Relaxed point defects in SrLa3Sc2Ir2O12 (P1)

Each is one defect in a periodic cell, named by the atoms that it adds and removes. Nearby atoms may have rearranged, and its site needn't be the most stable one. Unless it was free, the lattice is the bulk crystal's, which may come from another functional.

One O vacancy (Ir8La12O47Sc8Sr4, net moment 3.9 μB), relaxed in r2SCAN:
79
Lattice="-5.6113 5.6763 7.9587 -11.294 -0.0438 -0.0189 5.6387 -5.6976 7.993" pbc="T T T"
Sc -8.433 -0.04 0.009
Sc -2.808 -0.026 0.023
O -8.854 -0.141 2.001
O -3.234 -0.138 2.008
Sr -11.333 0.162 1.98
Sr -5.693 0.188 1.96
O -6.872 -1.286 3.656
O -1.234 -1.222 3.671
O -7.32 1.683 3.657
O -1.69 1.673 3.667
Ir -8.448 -0.036 3.976
Ir -2.818 -0.018 3.988
Sc -5.59 2.742 3.976
O -9.617 -1.696 4.307
O -3.996 -1.68 4.348
O -10.075 1.141 4.338
O -4.439 1.175 4.37
La 2.732 -3.15 5.949
O -7.966 0.08 5.95
La -2.846 -3.116 5.956
O -6.124 -2.828 5.962
O -0.488 -2.696 5.992
La -5.58 -0.328 5.999
La 0.067 -0.258 5.977
O -2.333 0.117 5.963
La -8.482 2.56 5.951
La -2.817 2.6 5.98
O -11.709 2.912 5.958
O -6.103 2.971 5.955
O -4.436 -4.505 7.618
O 1.2 -4.497 7.602
O -4.008 -1.693 7.601
O 1.646 -1.663 7.598
O -10.097 1.162 7.572
O -4.445 1.176 7.576
O -9.636 4.001 7.567
O -3.969 4.013 7.611
Ir -5.652 -2.896 7.94
Ir -11.263 2.794 7.933
Ir -5.616 2.816 7.942
Ir 0.013 -2.85 7.958
Sc -8.435 -0.04 7.982
Sc -2.784 -0.031 7.992
O -7.314 -4.058 8.236
O -6.823 -1.282 8.249
O -1.168 -1.251 8.249
O -12.446 4.39 8.25
O -1.631 -4.037 8.252
O -12.942 1.641 8.263
O -7.288 1.667 8.257
O -6.792 4.427 8.276
O -5.199 -2.97 9.923
La -8.405 -2.665 9.932
La -2.817 -2.721 9.903
Sr -11.303 0.144 9.915
O -10.779 2.695 9.901
O -5.115 2.706 9.911
O 0.437 -2.87 9.971
O -3.143 -0.266 10.014
O -8.849 -0.189 9.98
Sr -5.643 0.168 9.965
La -14.024 3.033 9.955
La -8.373 3.046 9.952
O -6.848 -1.266 11.645
O -1.591 1.503 11.592
O -7.315 1.617 11.622
Sc -5.639 -2.91 11.923
Ir -2.582 -0.221 11.922
Sc -11.253 2.756 11.898
Sc -5.619 2.801 11.912
Ir -8.447 -0.061 11.953
O -3.896 -1.718 12.268
O 1.596 -1.622 12.342
O -10.039 1.131 12.331
O -4.499 1.233 12.461
La -5.544 -0.247 13.919
O -2.265 -0.001 13.894
O -7.977 0.051 13.923
La 0.115 -0.248 14.037
